Relaxed surfaces of GaAgGeSe4 (I-4)

Miller indices refer to the conventional cell with roughly a = 5.4 Å, c = 11.6 Å. A slab's termination, or an adsorbate's site, needn't be the most stable one. Unless it was free, the lattice is the bulk crystal's, which may come from another functional.

A (001) slab (6 Ag, 6 Ga, 6 Ge and 24 Se atoms), relaxed in r2SCAN+rVV10 with the first 24 atoms held:
42
Lattice="5.3898 0 0 0 10.7796 0 0 0 32.3501" pbc="T T F"
Se 3.923 1.179 11.66
Se 1.467 4.211 11.66
Se 3.923 6.569 11.66
Se 1.467 9.601 11.66
Ag 0 2.695 13.183
Ag 0 8.085 13.183
Se 1.516 1.228 14.707
Se 3.874 4.162 14.707
Se 1.516 6.618 14.707
Se 3.874 9.552 14.707
Ga 0 0 16.175
Ge 2.695 2.695 16.175
Ga 0 5.39 16.175
Ge 2.695 8.085 16.175
Se 4.162 1.516 17.643
Se 1.228 3.874 17.643
Se 4.162 6.906 17.643
Se 1.228 9.264 17.643
Ag 2.695 0 19.167
Ag 2.695 5.39 19.167
Se 1.179 1.467 20.69
Se 4.211 3.923 20.69
Se 1.179 6.857 20.69
Se 4.211 9.312 20.69
Ag 2.695 0.002 8.13
Se 1.017 1.638 8.736
Se 4.064 4.101 8.683
Se 1.327 6.683 8.683
Se 4.375 9.146 8.735
Ge 0.001 0.002 10.211
Ga 2.741 2.783 10.184
Ge 0.001 5.391 10.154
Ga 2.652 7.999 10.183
Ga 2.698 8.081 22.143
Ge 5.36 0.068 22.166
Ga 2.697 2.693 22.197
Ge 0.039 5.314 22.166
Se 3.765 6.393 23.615
Se 1.629 9.767 23.617
Se 4.085 1.34 23.662
Se 1.308 4.041 23.665
Ag 0 8.081 24.222

A (110) slab (8 Ag, 8 Ga, 8 Ge and 32 Se atoms), relaxed in r2SCAN+rVV10:
56
Lattice="7.6223 0 0 0 11.9668 0 0 0 29.7136" pbc="T T F"
Se 6.908 4.712 7.165
Se 4.578 4.416 7.406
Ag 7.556 9.182 8.116
Se 1.914 7.206 8.574
Se 1.818 1.182 8.678
Se 5.783 1.208 8.671
Ge 0.019 11.516 9.002
Ge 4.022 6.015 9.075
Ga 7.505 5.882 9.164
Se 5.778 7.613 9.348
Ga 3.782 0.284 9.525
Ag 1.771 8.816 10.672
Ag 5.653 2.782 10.779
Se 3.684 4.615 10.972
Se 0.13 4.478 11.096
Se 3.931 10.504 11.133
Se 7.459 10.536 11.202
Se 1.978 1.544 12.628
Se 5.733 7.529 12.786
Ge 7.591 6.024 12.904
Ga 3.795 6.056 12.925
Ge 3.811 0.042 13.002
Ga 0.027 0.108 13.004
Se 1.842 7.516 13.005
Se 5.664 1.552 13.122
Ag 1.867 3.025 14.772
Se 3.989 4.574 14.85
Se 7.416 4.615 14.789
Ag 5.755 9.008 14.942
Se 0.207 10.598 14.925
Se 3.633 10.557 14.864
Se 1.959 7.535 16.591
Se 5.781 1.532 16.708
Ge 3.812 6.026 16.712
Ga 7.595 6.092 16.709
Ge 0.031 0.041 16.809
Ga 3.827 0.073 16.789
Se 1.89 1.545 16.927
Se 5.644 7.527 17.085
Se 0.163 4.553 18.512
Se 3.691 4.521 18.58
Se 7.492 10.461 18.618
Se 3.938 10.599 18.742
Ag 1.969 8.766 18.934
Ag 5.851 2.833 19.042
Ga 3.841 6.267 20.188
Se 1.845 1.63 20.366
Ga 0.117 11.865 20.55
Ge 3.601 0.032 20.639
Ge 7.604 5.532 20.711
Se 1.84 7.191 21.043
Se 5.805 7.166 21.036
Se 5.709 1.223 21.14
Ag 0.066 3.198 21.598
Se 3.044 10.4 22.308
Se 0.715 10.696 22.549

A (001) slab (3 Ag, 3 Ga, 3 Ge and 12 Se atoms), relaxed in r2SCAN+rVV10 with the first 10 atoms held:
21
Lattice="5.3898 0 0 0 5.3898 0 0 0 30.8267" pbc="T T F"
Se 1.179 1.467 11.66
Se 4.211 3.923 11.66
Ag 2.695 0 13.183
Se 4.162 1.516 14.707
Se 1.228 3.874 14.707
Ga 0 0 16.175
Ge 2.695 2.695 16.175
Se 1.516 1.228 17.643
Se 3.874 4.162 17.643
Ag 0 2.695 19.167
Ag 0 2.695 7.96
Se 3.747 1.111 8.672
Se 1.642 4.279 8.672
Ge 0 0 10.171
Ga 2.695 2.695 10.236
Se 3.928 1.18 20.662
Se 1.462 4.21 20.662
Ge 0 0 22.168
Ga 2.695 2.695 22.165
Se 1.286 1.356 23.617
Se 4.104 4.034 23.617

A (105) slab (5 Ag, 5 Ga, 5 Ge and 20 Se atoms), relaxed in r2SCAN+rVV10 with the first 14 atoms held:
35
Lattice="5.3898 0 0 -2.6949 14.7432 0 0 0 25.7164" pbc="T T F"
Se 3.923 4.102 10.997
Ga 0 14.709 11.228
Se 1.516 10.309 11.575
Ag 0 6.105 11.774
Se 1.467 1.947 11.954
Ge 2.695 12.246 12.321
Se 3.874 8.065 12.571
Se 1.228 13.919 13.185
Ga 0 9.783 13.415
Se 1.516 5.383 13.762
Ag 0 1.179 13.962
Se -1.228 11.764 14.142
Ge 2.695 7.32 14.509
Se 3.874 3.139 14.759
Se 3.991 5.474 7.207
Se -1.194 9.194 8.08
Se 1.204 2.983 8.221
Ge -0.357 7.152 8.381
Ga 2.597 4.713 9.049
Se 4.036 0.572 9.334
Se 1.513 6.861 9.751
Ag -0.351 10.723 9.872
Ge -0.044 2.361 10.112
Se -1.54 12.982 10.384
Se 1.311 9.062 15.366
Ga -0.009 4.838 15.589
Se 1.531 0.322 15.941
Ag 2.446 11.4 15.977
Se -1.091 6.95 16.309
Ge 2.64 2.31 16.678
Ga 2.362 14.655 17.44
Ag 2.66 5.623 17.509
Se 0.997 3.859 17.611
Se 1.551 12.621 17.926
Se 3.896 1.707 18.549

A (103) slab (4 Ag, 4 Ga, 4 Ge and 16 Se atoms), relaxed in r2SCAN+rVV10 with the first 12 atoms held:
28
Lattice="5.3898 0 0 -2.6949 10.058 0 0 0 26.2079" pbc="T T F"
Ge 0 3.559 10.714
Se 3.923 5.381 11.193
Ag 0 7.505 11.515
Se -1.516 9.591 11.867
Ga 2.695 1.393 12.317
Se 1.467 3.485 12.595
Se 1.516 7.232 13.613
Ge 2.695 9.285 13.92
Se 3.923 1.048 14.399
Ag 0 3.173 14.722
Se 3.874 5.259 15.073
Ga 0 7.119 15.523
Se -1.377 5.992 7.156
Se -1.149 9.798 7.193
Ge -0.305 7.883 7.944
Se 1.125 3.866 8.621
Ag 2.397 1.591 8.662
Ga 2.665 5.661 9.137
Se 1.53 7.863 9.384
Se 4.239 1.489 10.408
Se -1.224 9.221 15.776
Se 1.555 2.883 16.827
Ge 2.656 5.002 17.138
Se 1.209 6.842 17.586
Ag 2.376 9.217 17.62
Ga -0.345 2.793 18.339
Se 3.973 4.815 19.048
Se 4.198 0.886 19.158
